Relaxed structures: I-42m Zr3GeO8(101) on Pnna BiTaO4(010)

2 cells of Zr3GeO8(101) on 2 of BiTaO4(010), with [010] along [001]; the film is strained by −0.9% and −2.8% in the plane and +2.2% along its normal. The learned potential PET-MAD placed the film on the substrate, for up to three pairs of terminations. DFT then relaxed up to 6 Å on each side of the interface, with the rest of the substrate held and the rest of the film rigid, and the same atoms of each slab alone.

The strained slab of I-42m Zr3GeO8(101) alone (8 Ge, 64 O and 24 Zr atoms), relaxed in r2SCAN+rVV10:
96
Lattice="4.963 0 0 0 11.2677 0 0 0 32" pbc="T T F"
O 3.344 4.878 6.977
O 0.863 10.512 6.977
O 0.337 2.332 7.557
Zr 2.046 3.361 7.556
O 2.819 7.967 7.557
Zr 4.527 8.994 7.556
O 2.809 1.434 7.732
O 0.327 7.067 7.732
Ge 1.834 0.035 8.204
Ge 4.316 5.669 8.204
O 0.638 4.543 8.793
O 3.12 10.177 8.793
O 2.924 3.524 9.292
O 0.443 9.158 9.293
Zr 4.516 2.243 9.376
Zr 2.035 7.876 9.376
O 0.781 0.429 9.604
O 3.263 6.062 9.604
O 3.359 0.947 10.508
O 0.877 6.58 10.508
Zr 1.88 4.731 10.753
Zr 4.362 10.365 10.753
O 0.827 2.855 10.86
O 3.309 8.489 10.86
O 3.173 3.331 11.813
O 0.692 8.965 11.812
Zr 1.975 1.463 11.924
Zr 4.456 7.097 11.924
O 0.375 0.233 12.317
O 2.856 5.867 12.317
O 0.461 5.002 12.468
O 2.943 10.636 12.468
Ge 4.35 3.736 13.059
Ge 1.869 9.37 13.059
O 0.469 2.457 13.629
O 2.951 8.091 13.629
O 2.865 1.629 13.755
O 0.383 7.263 13.755
Zr 4.419 0.378 14.18
Zr 1.938 6.012 14.18
O 3.29 4.123 14.426
O 0.809 9.757 14.426
O 0.893 4.55 15.175
O 3.374 10.184 15.175
Zr 1.887 2.683 15.368
Zr 4.368 8.317 15.368
O 0.89 0.818 15.561
O 3.372 6.452 15.561
O 3.286 1.243 16.312
O 0.804 6.877 16.312
Zr 4.419 4.99 16.552
Zr 1.937 10.624 16.552
O 2.866 3.736 16.981
O 0.385 9.37 16.981
O 0.471 2.909 17.105
O 2.953 8.542 17.105
Ge 4.35 1.633 17.676
Ge 1.869 7.266 17.676
O 0.469 0.354 18.247
O 2.951 5.987 18.247
O 0.383 5.159 18.372
O 2.865 10.793 18.372
Zr 1.938 3.908 18.798
Zr 4.419 9.542 18.798
O 3.29 2.019 19.044
O 0.809 7.653 19.044
O 0.885 2.469 19.794
O 3.366 8.103 19.794
Zr 1.872 0.605 19.976
Zr 4.354 6.239 19.976
O 3.38 4.358 20.146
O 0.898 9.992 20.146
O 0.756 4.783 20.942
O 3.238 10.417 20.942
Zr 4.425 2.907 21.188
Zr 1.943 8.541 21.188
O 2.857 1.682 21.645
O 0.376 7.316 21.645
O 0.438 0.891 21.69
O 2.92 6.525 21.69
Ge 1.775 5.331 22.258
Ge 4.257 10.965 22.258
O 2.927 4.041 22.712
O 0.445 9.675 22.712
O 0.325 3.041 23.134
O 2.807 8.675 23.134
O 3.217 0.008 23.635
Zr 1.975 1.825 23.577
O 0.736 5.642 23.635
Zr 4.457 7.459 23.577
Zr 4.091 4.274 24.343
Zr 1.609 9.908 24.343
O 0.942 0.458 24.636
O 3.424 6.091 24.636
O 2.924 2.821 25.035
O 0.442 8.455 25.035

The interface (16 Bi, 8 Ge, 128 O, 16 Ta and 24 Zr atoms), relaxed in r2SCAN+rVV10:
192
Lattice="4.963 0 0 0 11.2677 0 0 0 56" pbc="T T F"
Bi 3.577 4.12 7.03
Bi 3.577 9.754 7.03
O 4.352 2.3 7.615
O 4.352 7.934 7.615
O 0.301 4.998 7.756
O 0.301 10.632 7.756
O 2.577 3.676 8.839
O 2.577 9.309 8.839
O 2.445 0.697 8.862
O 2.445 6.33 8.862
Ta 3.711 1.939 9.415
Ta 3.711 7.573 9.415
Ta 1.134 4.866 9.499
Ta 1.134 10.5 9.499
O 0.056 3.455 10.13
O 0.056 9.089 10.13
O 4.94 0.692 10.178
O 4.94 6.326 10.178
O 2.872 2.343 11.182
O 2.872 7.977 11.182
O 2.021 5.131 11.283
O 2.021 10.764 11.283
Bi 1.36 1.408 12.379
Bi 3.603 4.225 12.379
Bi 1.36 7.042 12.379
Bi 3.603 9.859 12.379
O 2.92 0.492 13.522
O 2.043 3.309 13.522
O 2.92 6.126 13.522
O 2.043 8.943 13.522
O 0.035 2.023 14.673
O 4.928 4.84 14.673
O 0.035 7.657 14.673
O 4.928 10.474 14.673
Ta 3.722 0.765 15.318
Ta 1.241 3.581 15.318
Ta 3.722 6.398 15.318
Ta 1.241 9.215 15.318
O 2.446 2.023 15.963
O 2.517 4.84 15.963
O 2.446 7.657 15.963
O 2.517 10.474 15.963
O 4.525 0.492 17.114
O 0.438 3.309 17.114
O 4.525 6.126 17.114
O 0.438 8.943 17.114
Bi 1.121 1.408 18.257
Bi 3.842 4.225 18.257
Bi 1.121 7.042 18.257
Bi 3.842 9.859 18.257
O 4.525 2.325 19.401
O 0.438 5.142 19.401
O 4.525 7.959 19.401
O 0.438 10.776 19.401
O 2.446 0.793 20.551
O 2.517 3.61 20.551
O 2.446 6.427 20.551
O 2.517 9.244 20.551
Ta 3.722 2.052 21.196
Ta 1.241 4.869 21.196
Ta 3.722 7.686 21.196
Ta 1.241 10.503 21.196
O 0.035 0.793 21.841
O 4.928 3.61 21.841
O 0.035 6.427 21.841
O 4.928 9.244 21.841
O 2.92 2.325 22.992
O 2.043 5.142 22.992
O 2.92 7.959 22.992
O 2.043 10.776 22.992
Bi 1.36 1.408 24.135
Bi 3.603 4.225 24.135
Bi 1.36 7.042 24.135
Bi 3.603 9.859 24.135
O 2.985 0.5 25.201
O 1.998 3.375 25.269
O 3.006 6.211 25.251
O 1.971 8.961 25.312
O 0.162 1.845 26.337
O 4.633 4.571 26.471
O 4.725 10.156 26.506
O 0.231 7.349 26.938
Ta 3.875 0.586 27.084
Ta 1.134 3.457 27.061
Ta 3.642 6.217 27.104
Ta 1.314 9.178 27.194
O 2.067 5.042 27.599
O 2.699 7.784 27.603
O 2.255 10.751 27.63
O 2.603 2.123 27.655
O 4.578 0.525 28.778
O 0.431 3.144 28.878
O 4.059 5.661 29.083
O 0.974 9.035 29.139
Bi 1.043 6.532 29.287
Bi 1.734 1.224 29.473
Zr 4.447 3.841 30.619
O 2.98 10.894 30.74
O 1.165 4.975 30.826
O 3.178 2.208 31.021
Zr 1.817 9.307 30.969
O 0.704 7.492 31.375
O 0.586 2.37 31.716
O 3.139 8.005 31.827
Zr 4.189 0.654 32.11
O 0.392 10.118 32.1
O 3.242 4.497 32.245
Zr 2.01 6.24 32.383
Zr 1.945 3.01 33.157
O 3.097 10.392 33.237
O 0.805 4.814 33.346
Zr 4.445 8.592 33.31
O 3.436 1.726 33.706
O 0.879 0.885 33.838
O 3.515 6.544 33.949
O 1.071 7.386 33.874
Ge 1.997 10.956 34.507
Ge 4.559 5.251 34.552
O 3.491 3.958 35.038
O 0.956 9.636 35.021
O 1.125 3.073 35.131
O 3.584 8.766 35.186
Zr 4.475 1.923 35.548
Zr 2.023 7.584 35.653
O 3.11 0.049 35.841
O 0.625 5.652 35.922
O 0.567 0.465 36.585
O 3.049 6.099 36.585
Zr 2.055 4.232 36.778
Zr 4.536 9.866 36.778
O 3.051 2.367 36.971
O 0.569 8.001 36.971
O 0.655 2.792 37.722
O 3.137 8.426 37.722
Zr 2.004 0.905 37.962
Zr 4.486 6.539 37.962
O 1.075 5.286 38.391
O 3.557 10.919 38.391
O 3.47 4.458 38.515
O 0.988 10.092 38.515
Ge 4.554 3.182 39.086
Ge 2.072 8.816 39.086
O 3.472 1.903 39.657
O 0.99 7.537 39.657
O 1.077 1.074 39.782
O 3.558 6.708 39.782
Zr 2.003 5.458 40.208
Zr 4.485 11.092 40.208
O 0.651 3.568 40.454
O 3.133 9.202 40.454
O 3.049 3.995 41.203
O 0.567 9.629 41.203
Zr 2.055 2.129 41.395
Zr 4.536 7.762 41.395
O 3.051 0.263 41.589
O 0.569 5.897 41.589
O 0.655 0.689 42.34
O 3.137 6.322 42.34
Zr 4.486 4.436 42.58
Zr 2.004 10.069 42.58
O 1.075 3.182 43.009
O 3.557 8.816 43.009
O 3.47 2.354 43.133
O 0.988 7.988 43.133
Ge 4.581 1.101 43.713
Ge 2.1 6.734 43.713
O 1.091 5.426 44.315
O 3.572 11.059 44.315
O 3.655 4.558 44.517
O 1.174 10.192 44.517
Zr 2.03 3.337 44.796
Zr 4.511 8.971 44.796
O 0.864 1.509 44.879
O 3.345 7.143 44.879
O 3.203 1.979 45.862
O 0.722 7.613 45.862
Zr 2.07 0.188 46.08
Zr 4.551 5.822 46.08
O 0.698 3.869 46.398
O 3.18 9.503 46.398
O 1.022 1.19 47.389
O 3.503 6.824 47.389
O 3.224 4.134 47.519
O 0.742 9.768 47.519
Zr 4.422 2.263 47.592
Zr 1.94 7.897 47.592
O 3.49 0.395 47.925
O 1.009 6.029 47.925
Ge 1.567 4.364 47.98
Ge 4.048 9.998 47.98
O 0.625 3.34 48.99
O 3.107 8.974 48.99

The strained slab of I-42m Zr3GeO8(101) alone (8 Ge, 64 O and 24 Zr atoms), relaxed in r2SCAN+rVV10:
96
Lattice="4.963 0 0 0 11.2677 0 0 0 32" pbc="T T F"
O 0.854 5.168 6.764
O 3.335 10.802 6.764
O 3.628 2.173 6.992
O 1.147 7.806 6.992
Zr 4.612 3.825 7.496
Zr 2.13 9.459 7.496
Zr 4.273 0.698 8.145
O 0.881 2.324 8.136
Zr 1.791 6.332 8.145
O 3.363 7.958 8.136
O 2.97 4.516 8.469
O 0.489 10.15 8.469
O 0.535 4.786 9.354
O 3.017 10.42 9.354
Zr 1.971 3.031 9.647
Zr 4.453 8.665 9.647
O 3.539 1.773 9.859
O 1.057 7.407 9.859
O 0.938 0.955 10.255
O 3.42 6.589 10.255
Ge 4.48 5.3 10.734
Ge 1.998 10.933 10.734
O 3.444 3.972 11.272
O 0.962 9.606 11.272
O 1.036 3.197 11.445
O 3.517 8.831 11.445
Zr 4.464 1.9 11.784
Zr 1.983 7.534 11.784
O 3.139 0.059 12.03
O 0.658 5.693 12.03
O 0.553 0.475 12.836
O 3.035 6.109 12.836
Zr 2.041 4.242 13.028
Zr 4.522 9.875 13.028
O 3.037 2.376 13.222
O 0.556 8.01 13.222
O 0.641 2.802 13.973
O 3.123 8.435 13.973
Zr 1.99 0.915 14.213
Zr 4.472 6.549 14.213
O 1.061 5.295 14.642
O 3.543 10.929 14.642
O 3.456 4.467 14.766
O 0.974 10.101 14.766
Ge 4.54 3.191 15.337
Ge 2.058 8.825 15.337
O 3.458 1.912 15.908
O 0.976 7.546 15.908
O 1.063 1.084 16.033
O 3.544 6.718 16.033
Zr 1.989 5.467 16.458
Zr 4.471 11.101 16.458
O 0.637 3.578 16.705
O 3.119 9.211 16.705
O 3.035 4.005 17.453
O 0.553 9.639 17.453
Zr 2.041 2.138 17.646
Zr 4.522 7.772 17.646
O 3.037 0.273 17.84
O 0.556 5.906 17.84
O 0.641 0.698 18.59
O 3.123 6.332 18.59
Zr 4.472 4.445 18.831
Zr 1.99 10.079 18.831
O 1.061 3.191 19.26
O 3.543 8.825 19.26
O 3.456 2.364 19.383
O 0.974 7.997 19.383
Ge 4.567 1.11 19.963
Ge 2.086 6.744 19.963
O 1.077 5.435 20.566
O 3.558 11.069 20.566
O 3.641 4.567 20.768
O 1.16 10.201 20.768
Zr 2.016 3.346 21.047
Zr 4.497 8.98 21.047
O 0.85 1.519 21.13
O 3.331 7.153 21.13
O 3.189 1.989 22.113
O 0.708 7.622 22.113
Zr 2.056 0.197 22.331
Zr 4.537 5.831 22.331
O 0.684 3.879 22.649
O 3.166 9.512 22.649
O 1.008 1.199 23.64
O 3.49 6.833 23.64
Zr 4.408 2.272 23.843
O 3.21 4.143 23.77
Zr 1.926 7.906 23.843
O 0.728 9.777 23.77
O 3.476 0.405 24.176
Ge 1.553 4.373 24.231
O 0.995 6.039 24.176
Ge 4.035 10.007 24.231
O 0.611 3.35 25.241
O 3.093 8.984 25.241

The interface (16 Bi, 8 Ge, 128 O, 16 Ta and 24 Zr atoms), relaxed in r2SCAN+rVV10:
192
Lattice="4.963 0 0 0 11.2677 0 0 0 56" pbc="T T F"
Bi 3.577 4.12 7.175
Bi 3.577 9.754 7.175
O 4.352 2.3 7.759
O 4.352 7.934 7.759
O 0.301 4.998 7.901
O 0.301 10.632 7.901
O 2.445 0.697 9.007
O 2.577 3.676 8.983
O 2.445 6.33 9.007
O 2.577 9.309 8.983
Ta 3.711 1.939 9.56
Ta 1.134 4.866 9.643
Ta 3.711 7.573 9.56
Ta 1.134 10.5 9.643
O 4.94 0.692 10.322
O 0.056 3.455 10.274
O 4.94 6.326 10.322
O 0.056 9.089 10.274
O 2.872 2.343 11.327
O 2.872 7.977 11.327
O 2.021 5.131 11.427
O 2.021 10.764 11.427
Bi 1.36 1.408 12.524
Bi 3.603 4.225 12.524
Bi 1.36 7.042 12.524
Bi 3.603 9.859 12.524
O 2.92 0.492 13.667
O 2.043 3.309 13.667
O 2.92 6.126 13.667
O 2.043 8.943 13.667
O 0.035 2.023 14.818
O 4.928 4.84 14.818
O 0.035 7.657 14.818
O 4.928 10.474 14.818
Ta 3.722 0.765 15.463
Ta 1.241 3.581 15.463
Ta 3.722 6.398 15.463
Ta 1.241 9.215 15.463
O 2.446 2.023 16.108
O 2.517 4.84 16.108
O 2.446 7.657 16.108
O 2.517 10.474 16.108
O 4.525 0.492 17.258
O 0.438 3.309 17.258
O 4.525 6.126 17.258
O 0.438 8.943 17.258
Bi 1.121 1.408 18.402
Bi 3.842 4.225 18.402
Bi 1.121 7.042 18.402
Bi 3.842 9.859 18.402
O 4.525 2.325 19.545
O 0.438 5.142 19.545
O 4.525 7.959 19.545
O 0.438 10.776 19.545
O 2.446 0.793 20.696
O 2.517 3.61 20.696
O 2.446 6.427 20.696
O 2.517 9.244 20.696
Ta 3.722 2.052 21.341
Ta 1.241 4.869 21.341
Ta 3.722 7.686 21.341
Ta 1.241 10.503 21.341
O 0.035 0.793 21.986
O 4.928 3.61 21.986
O 0.035 6.427 21.986
O 4.928 9.244 21.986
O 2.92 2.325 23.136
O 2.043 5.142 23.136
O 2.92 7.959 23.136
O 2.043 10.776 23.136
Bi 1.36 1.408 24.28
Bi 3.603 4.225 24.28
Bi 1.36 7.042 24.28
Bi 3.603 9.859 24.28
O 3.007 6.133 25.345
O 3.003 0.56 25.361
O 1.983 9.004 25.421
O 1.98 3.365 25.478
O 0.161 7.478 26.501
O 4.646 10.178 26.585
O 4.739 4.518 26.653
O 0.278 1.747 26.988
Ta 3.74 0.595 27.221
Ta 3.852 6.225 27.187
Ta 1.143 9.068 27.244
Ta 1.323 3.529 27.362
O 2.703 2.145 27.722
O 2.603 7.729 27.721
O 2.069 10.689 27.723
O 2.279 5.096 27.808
O 4.678 6.093 28.875
O 4.161 0.13 29.044
O 0.503 8.756 29.12
Bi 1.237 0.807 29.301
O 1.003 3.349 29.384
Bi 1.61 6.734 29.557
O 2.994 5.102 30.908
O 1.173 10.584 30.931
O 2.752 1.674 31.241
Zr 4.714 9.159 31.217
Zr 1.855 3.455 31.253
O 0.379 7.269 31.407
O 3.014 7.756 32.112
O 0.482 2.01 32.228
Zr 4.133 5.869 32.347
Zr 1.938 0.325 32.516
O 3.584 10.351 32.598
O 0.802 4.635 32.682
O 3.205 3.733 33.058
O 0.847 9.361 33.06
Ge 4.375 2.504 33.525
Ge 1.95 8.052 33.497
O 3.314 1.207 34.108
O 0.845 6.83 34.134
O 3.34 6.05 34.211
O 0.927 0.39 34.296
Zr 1.762 4.783 34.588
Zr 4.325 10.408 34.605
O 3.018 8.569 34.812
O 0.475 2.929 34.874
O 2.845 3.378 35.669
O 0.396 8.994 35.666
Zr 4.36 7.124 35.846
Zr 1.879 1.494 35.876
O 0.383 5.252 36.029
O 2.898 10.877 36.026
O 0.468 0.081 36.793
O 2.949 5.715 36.793
Zr 4.298 3.828 37.033
Zr 1.817 9.462 37.033
O 0.888 2.575 37.462
O 3.369 8.208 37.462
O 3.282 1.747 37.586
O 0.801 7.38 37.586
Ge 4.366 0.471 38.157
Ge 1.885 6.105 38.157
O 0.803 4.826 38.728
O 3.284 10.459 38.728
O 3.371 3.997 38.853
O 0.889 9.631 38.853
Zr 1.816 2.747 39.279
Zr 4.297 8.38 39.279
O 0.464 0.857 39.525
O 2.945 6.491 39.525
O 2.861 1.284 40.274
O 0.38 6.918 40.274
Zr 4.349 5.051 40.466
Zr 1.867 10.685 40.466
O 0.382 3.186 40.66
O 2.864 8.82 40.66
O 2.949 3.611 41.411
O 0.468 9.245 41.411
Zr 4.298 1.724 41.651
Zr 1.817 7.358 41.651
O 0.888 0.471 42.08
O 3.369 6.105 42.08
O 0.801 5.277 42.203
O 3.282 10.911 42.203
Ge 1.885 4.001 42.775
Ge 4.366 9.635 42.775
O 0.803 2.722 43.345
O 3.284 8.356 43.345
O 3.371 1.893 43.471
O 0.889 7.527 43.471
Zr 1.782 0.64 43.89
Zr 4.264 6.274 43.89
O 3.067 4.406 44.013
O 0.585 10.04 44.013
O 0.448 4.882 44.966
O 2.93 10.515 44.966
Zr 4.358 3.003 45.051
Zr 1.876 8.636 45.051
O 0.388 1.154 45.306
O 2.87 6.788 45.306
O 2.984 1.673 46.216
O 0.502 7.307 46.216
O 3.308 4.21 46.515
Zr 1.719 5.494 46.456
O 0.826 9.844 46.515
Zr 4.201 11.127 46.456
O 0.647 3.209 47.024
O 3.129 8.843 47.024
Ge 1.93 2.083 47.609
Ge 4.411 7.717 47.609
O 0.955 0.678 48.076
O 3.437 6.312 48.076
Zr 4.2 4.384 48.244
Zr 1.719 10.017 48.244
O 0.941 5.403 48.293
O 3.422 11.037 48.293
O 2.902 2.871 48.843
O 0.421 8.504 48.843

The strained slab of I-42m Zr3GeO8(101) alone (8 Ge, 64 O and 24 Zr atoms), relaxed in r2SCAN+rVV10:
96
Lattice="4.963 0 0 0 11.2677 0 0 0 32" pbc="T T F"
O 3.298 4.915 6.988
O 0.816 10.548 6.988
O 2.793 1.645 7.386
O 0.312 7.279 7.387
Zr 2.123 3.461 7.66
Zr 4.604 9.094 7.66
Zr 1.759 0.281 8.433
O 0.51 2.086 8.372
Zr 4.24 5.914 8.433
O 2.992 7.72 8.373
O 0.923 4.687 8.878
O 3.404 10.32 8.878
O 3.275 3.684 9.305
O 0.793 9.318 9.305
Ge 4.439 2.404 9.749
Ge 1.958 8.038 9.749
O 3.301 1.203 10.319
O 0.82 6.837 10.319
O 0.878 0.418 10.367
O 3.36 6.052 10.367
Zr 1.793 4.824 10.817
Zr 4.274 10.457 10.817
O 0.495 2.946 11.069
O 2.977 8.58 11.069
O 2.842 3.376 11.864
O 0.36 9.01 11.864
Zr 1.867 1.494 12.033
Zr 4.348 7.128 12.033
O 0.378 5.261 12.223
O 2.859 10.894 12.223
O 0.452 0.079 12.973
O 2.933 5.713 12.973
Zr 4.282 3.826 13.213
Zr 1.801 9.46 13.213
O 0.872 2.573 13.642
O 3.353 8.207 13.642
O 3.266 1.745 13.766
O 0.785 7.379 13.766
Ge 4.35 0.469 14.337
Ge 1.869 6.103 14.337
O 0.787 4.824 14.908
O 3.268 10.458 14.908
O 3.355 3.995 15.033
O 0.873 9.629 15.033
Zr 1.8 2.745 15.458
Zr 4.281 8.379 15.458
O 0.448 0.855 15.705
O 2.929 6.489 15.705
O 2.845 1.283 16.453
O 0.364 6.916 16.453
Zr 4.333 5.05 16.646
Zr 1.851 10.683 16.646
O 0.366 3.184 16.84
O 2.848 8.818 16.84
O 2.933 3.61 17.591
O 0.452 9.243 17.591
Zr 4.282 1.723 17.831
Zr 1.801 7.356 17.831
O 0.872 0.469 18.26
O 3.353 6.103 18.26
O 0.785 5.275 18.383
O 3.266 10.909 18.383
Ge 1.869 3.999 18.955
Ge 4.35 9.633 18.955
O 0.787 2.72 19.525
O 3.268 8.354 19.525
O 3.355 1.892 19.651
O 0.873 7.525 19.651
Zr 1.766 0.638 20.07
Zr 4.248 6.272 20.07
O 3.051 4.405 20.193
O 0.569 10.039 20.193
O 0.432 4.88 21.145
O 2.914 10.514 21.145
Zr 4.342 3.001 21.231
Zr 1.86 8.635 21.231
O 0.372 1.152 21.486
O 2.854 6.786 21.486
O 2.967 1.671 22.396
O 0.486 7.305 22.396
Zr 1.703 5.492 22.636
Zr 4.185 11.126 22.636
O 3.292 4.208 22.695
O 0.81 9.842 22.695
O 0.631 3.207 23.204
O 3.113 8.841 23.204
Ge 1.913 2.081 23.789
Ge 4.395 7.715 23.789
O 0.939 0.676 24.256
O 3.421 6.31 24.256
Zr 4.184 4.382 24.424
Zr 1.703 10.016 24.424
O 0.924 5.401 24.473
O 3.406 11.035 24.473
O 2.886 2.869 25.023
O 0.405 8.503 25.023
